Relaxed crystal structures

Cs3Si2O3(OH)5 (Cm), relaxed in r2SCAN:
{"group": "Cm", "cell": {"a": 16.442, "b": 5.86, "c": 8.211, "beta": 134.45}, "sites": [["Cs", "2a", 0.004, 0.5, 0], ["Cs", "2a", -0.1524, 0, 0.4129], ["Cs", "2a", 0.1384, 0, -0.4713], ["Si", "2a", -0.168, 0, -0.0507], ["Si", "2a", 0.1469, 0, -0.0056], ["O", "2a", -0.3032, 0, -0.2338], ["O", "2a", 0.2822, 0, 0.1545], ["O", "2a", -0.1183, 0, -0.1695], ["O", "2a", 0.1022, 0, 0.1166], ["O", "4b", -0.1087, 0.2239, 0.1199], ["O", "4b", 0.0865, 0.2246, -0.1816], ["H", "4b", -0.1547, 0.3294, 0.1281], ["H", "4b", 0.1304, 0.3232, -0.1958], ["H", "2a", -0.0309, 0, -0.0559]]}

Cs2KSi2O3(OH)5 (Cm), relaxed in r2SCAN:
{"group": "Cm", "cell": {"a": 16.029, "b": 5.631, "c": 8.258, "beta": 133.76}, "sites": [["K", "2a", 0.004, 0.5, 0], ["Cs", "2a", -0.1517, 0, 0.4175], ["Cs", "2a", 0.1434, 0, -0.4576], ["Si", "2a", -0.1607, 0, -0.0442], ["Si", "2a", 0.1497, 0, 0.0133], ["O", "2a", -0.2976, 0, -0.2151], ["O", "2a", 0.2865, 0, 0.1653], ["O", "2a", -0.1132, 0, -0.1688], ["O", "2a", 0.1069, 0, 0.1408], ["O", "4b", -0.0988, 0.2342, 0.122], ["O", "4b", 0.0869, 0.2346, -0.1578], ["H", "4b", -0.1463, 0.3337, 0.1354], ["H", "4b", 0.1321, 0.3284, -0.1768], ["H", "2a", -0.0232, 0, -0.0456]]}

Cs2(O2)(OH)·H2O (P1), relaxed in r2SCAN:
{"group": "P1", "cell": {"a": 7.989, "b": 4.633, "c": 4.263, "alpha": 89.06, "beta": 83.77, "gamma": 104.29}, "sites": [["Cs", "1a", 0.01, 0.5, 0.5], ["Cs", "1a", 0.4879, 0.0285, 0.3713], ["O", "1a", -0.1445, -0.0009, 0.0771], ["O", "1a", 0.1676, -0.0279, -0.0373], ["O", "1a", 0.4796, 0.5302, -0.1385], ["O", "1a", 0.6456, 0.53, -0.2179], ["H", "1a", -0.0148, -0.0084, 0.022], ["H", "1a", -0.2154, -0.1646, -0.0301], ["H", "1a", 0.2474, 0.1648, -0.0864]]}

Cs2(OH)2·H2O (C2), relaxed in r2SCAN:
{"group": "C2", "cell": {"a": 6.462, "b": 6.483, "c": 6.88, "beta": 94.52}, "sites": [["Cs", "4c", -0.264, 0.222, 0.3048], ["O", "2a", 0, -0.0068, 0], ["O", "4c", 0.2198, 0.2147, 0.2535], ["H", "4c", 0.0876, 0.087, 0.0942], ["H", "4c", 0.2961, 0.2961, 0.1658]]}

Cs5(O2)2(OH)3·H2O (P1), relaxed in r2SCAN:
{"group": "P1", "cell": {"a": 4.252, "b": 4.638, "c": 17.69, "alpha": 94.98, "beta": 91.61, "gamma": 89.81}, "sites": [["Cs", "1a", -0.037, 0.568, 0.1124], ["Cs", "1a", 0.5368, -0.1861, -0.1511], ["Cs", "1a", 0.4773, 0.1244, 0.2619], ["Cs", "1a", 0.4966, 0.6849, 0.4355], ["Cs", "1a", 0.0178, 0.2368, 0.6323], ["O", "1a", 0.0017, -0.0011, -0.0095], ["O", "1a", 0.4453, 0.0688, 0.0877], ["O", "1a", 0.0468, 0.359, -0.1268], ["O", "1a", 0.038, 0.2756, -0.2006], ["O", "1a", -0.0192, 0.5959, 0.2857], ["O", "1a", -0.0094, 0.12, 0.4066], ["O", "1a", 0.5146, 0.7276, 0.6024], ["O", "1a", 0.5239, 0.7526, 0.6779], ["H", "1a", 0.1945, 0.0329, 0.029], ["H", "1a", 0.6167, 0.0499, 0.0526], ["H", "1a", 0.0267, 0.1311, -0.0489], ["H", "1a", -0.0161, 0.7628, 0.3229], ["H", "1a", -0.0106, 0.2756, 0.3734]]}

CsH2AsO4 (Fdd2), relaxed in PBEsol:
{"group": "Fdd2", "cell": {"a": 11.19, "b": 11.497, "c": 7.797}, "sites": [["Cs", "8a", 0, 0, 0.516], ["As", "8a", 0, 0, 0.0012], ["O", "16b", 0.1204, -0.0252, 0.1362], ["O", "16b", 0.0252, 0.1202, -0.1158], ["H", "16b", 0.1828, 0.0459, 0.1343]]}
